Relaxed crystal structures

MgNb4VO12 (P1), relaxed in r2SCAN+U:
{"group": "P1", "cell": {"a": 5.144, "b": 5.516, "c": 7.707, "alpha": 84.37, "beta": 89.74, "gamma": 89.84}, "sites": [["Mg", "1a", 0, 0.0004, -0.0003], ["Nb", "1a", 0.0062, 0.4387, 0.7104], ["Nb", "1a", 0.0103, 0.4079, 0.2345], ["Nb", "1a", 0.5074, 0.9383, 0.7113], ["Nb", "1a", 0.5068, 0.9095, 0.2382], ["V", "1a", 0.5098, 0.5132, 0.0121], ["O", "1a", 0.118, 0.3952, 0.4576], ["O", "1a", 0.1957, 0.0817, 0.7796], ["O", "1a", 0.1991, 0.7046, 0.1333], ["O", "1a", 0.3088, 0.1957, 0.1355], ["O", "1a", 0.3182, 0.5809, 0.7799], ["O", "1a", 0.3958, 0.8981, 0.4614], ["O", "1a", 0.6402, 0.8704, 0.956], ["O", "1a", 0.6855, 0.5759, 0.2507], ["O", "1a", 0.7042, 0.2056, 0.6575], ["O", "1a", 0.8116, 0.7074, 0.6532], ["O", "1a", 0.8262, 0.0775, 0.2429], ["O", "1a", 0.8781, 0.3741, 0.9553]]}

CaTa4VO12 (P1), relaxed in r2SCAN+U:
{"group": "P1", "cell": {"a": 5.363, "b": 5.495, "c": 7.761, "alpha": 87.85, "beta": 90.11, "gamma": 89.92}, "sites": [["Ca", "1a", 0.0047, -0.0795, -0.0391], ["Ta", "1a", 0.0065, 0.4192, 0.7087], ["Ta", "1a", 0.0047, 0.3964, 0.2275], ["Ta", "1a", 0.5072, 0.9187, 0.7031], ["Ta", "1a", 0.5112, 0.9122, 0.2278], ["V", "1a", 0.5085, 0.4994, 0.0097], ["O", "1a", 0.0823, 0.4021, 0.4625], ["O", "1a", 0.2265, 0.1202, 0.7566], ["O", "1a", 0.2251, 0.6745, 0.1591], ["O", "1a", 0.307, 0.1884, 0.1498], ["O", "1a", 0.2956, 0.6122, 0.7798], ["O", "1a", 0.4233, 0.8968, 0.4616], ["O", "1a", 0.584, 0.8718, 0.965], ["O", "1a", 0.7067, 0.5903, 0.2381], ["O", "1a", 0.7294, 0.1829, 0.6874], ["O", "1a", 0.804, 0.7005, 0.685], ["O", "1a", 0.8204, 0.0823, 0.2378], ["O", "1a", 0.9041, 0.3926, 0.9635]]}

SrNb4VO12 (P1), relaxed in r2SCAN+U:
{"group": "P1", "cell": {"a": 5.426, "b": 5.559, "c": 7.88, "alpha": 87.45, "beta": 90.13, "gamma": 89.98}, "sites": [["Sr", "1a", 0.0075, -0.0807, -0.0379], ["Nb", "1a", 0.0058, 0.4355, 0.7152], ["Nb", "1a", 0.0095, 0.4013, 0.2353], ["Nb", "1a", 0.5079, 0.9342, 0.7028], ["Nb", "1a", 0.5116, 0.9187, 0.231], ["V", "1a", 0.5118, 0.5051, 0.0078], ["O", "1a", 0.0696, 0.4025, 0.4608], ["O", "1a", 0.2289, 0.1221, 0.7367], ["O", "1a", 0.2411, 0.6608, 0.1651], ["O", "1a", 0.3071, 0.1862, 0.1514], ["O", "1a", 0.2968, 0.6038, 0.7783], ["O", "1a", 0.434, 0.89, 0.4575], ["O", "1a", 0.5641, 0.8735, 0.9568], ["O", "1a", 0.7243, 0.604, 0.2227], ["O", "1a", 0.7328, 0.178, 0.6868], ["O", "1a", 0.8038, 0.6991, 0.6782], ["O", "1a", 0.8122, 0.0932, 0.2331], ["O", "1a", 0.903, 0.3973, 0.9544]]}

CaNb4VO12 (P1), relaxed in r2SCAN+U:
{"group": "P1", "cell": {"a": 5.358, "b": 5.518, "c": 7.795, "alpha": 86.93, "beta": 90.04, "gamma": 89.88}, "sites": [["Ca", "1a", 0.0046, -0.0638, -0.0317], ["Nb", "1a", 0.0063, 0.4375, 0.7145], ["Nb", "1a", 0.008, 0.3984, 0.2341], ["Nb", "1a", 0.5069, 0.9366, 0.702], ["Nb", "1a", 0.511, 0.9139, 0.2287], ["V", "1a", 0.5102, 0.5027, 0.0077], ["O", "1a", 0.0851, 0.3982, 0.4601], ["O", "1a", 0.2161, 0.1105, 0.7492], ["O", "1a", 0.2256, 0.6707, 0.1533], ["O", "1a", 0.3086, 0.1869, 0.1431], ["O", "1a", 0.3012, 0.5993, 0.7809], ["O", "1a", 0.4227, 0.8902, 0.4567], ["O", "1a", 0.5873, 0.8704, 0.9564], ["O", "1a", 0.71, 0.5879, 0.2324], ["O", "1a", 0.7187, 0.1918, 0.6758], ["O", "1a", 0.8099, 0.7075, 0.674], ["O", "1a", 0.8202, 0.0804, 0.234], ["O", "1a", 0.8934, 0.3864, 0.9545]]}

MgTa4VO12 (P1), relaxed in r2SCAN+U:
{"group": "P1", "cell": {"a": 5.167, "b": 5.494, "c": 7.672, "alpha": 85.37, "beta": 89.82, "gamma": 89.88}, "sites": [["Mg", "1a", -0.0004, -0.0054, -0.0054], ["Ta", "1a", 0.0076, 0.424, 0.7055], ["Ta", "1a", 0.0058, 0.4069, 0.2283], ["Ta", "1a", 0.5079, 0.9241, 0.7067], ["Ta", "1a", 0.5077, 0.9097, 0.2317], ["V", "1a", 0.5103, 0.5095, 0.009], ["O", "1a", 0.1145, 0.3984, 0.4574], ["O", "1a", 0.1997, 0.0859, 0.7784], ["O", "1a", 0.1989, 0.7044, 0.1345], ["O", "1a", 0.307, 0.1955, 0.1386], ["O", "1a", 0.316, 0.5866, 0.7752], ["O", "1a", 0.4, 0.9016, 0.4606], ["O", "1a", 0.6339, 0.8729, 0.9609], ["O", "1a", 0.6857, 0.579, 0.251], ["O", "1a", 0.711, 0.1987, 0.6631], ["O", "1a", 0.8073, 0.7007, 0.6617], ["O", "1a", 0.8256, 0.0805, 0.2436], ["O", "1a", 0.8883, 0.3737, 0.96]]}

CaNb2O6 (Pc), relaxed in r2SCAN+U:
{"group": "Pc", "cell": {"a": 7.875, "b": 5.479, "c": 5.477, "beta": 91.59}, "sites": [["Ca", "2a", 0.032, 0.7438, 0.94], ["Nb", "2a", 0.2926, 0.7512, 0.4611], ["Nb", "2a", 0.7713, 0.7517, 0.4192], ["O", "2a", 0.5419, 0.8072, 0.4136], ["O", "2a", 0.2478, 0.9614, 0.1422], ["O", "2a", 0.8424, 0.9798, 0.6801], ["O", "2a", 0.0481, 0.3152, 0.9171], ["O", "2a", 0.7853, 0.4692, 0.6281], ["O", "2a", 0.3088, 0.4488, 0.2353]]}

MgTa2O6 (Pc), relaxed in r2SCAN+U:
{"group": "Pc", "cell": {"a": 7.668, "b": 5.167, "c": 5.453, "beta": 94.75}, "sites": [["Mg", "2a", 0.002, 0.7386, 0.998], ["Ta", "2a", 0.2892, 0.7514, 0.4334], ["Ta", "2a", 0.767, 0.7502, 0.4148], ["O", "2a", 0.5368, 0.8544, 0.4065], ["O", "2a", 0.2183, 0.9385, 0.0933], ["O", "2a", 0.8595, 0.9438, 0.7119], ["O", "2a", 0.036, 0.3702, 0.8809], ["O", "2a", 0.7541, 0.4288, 0.5857], ["O", "2a", 0.3315, 0.4481, 0.2128]]}
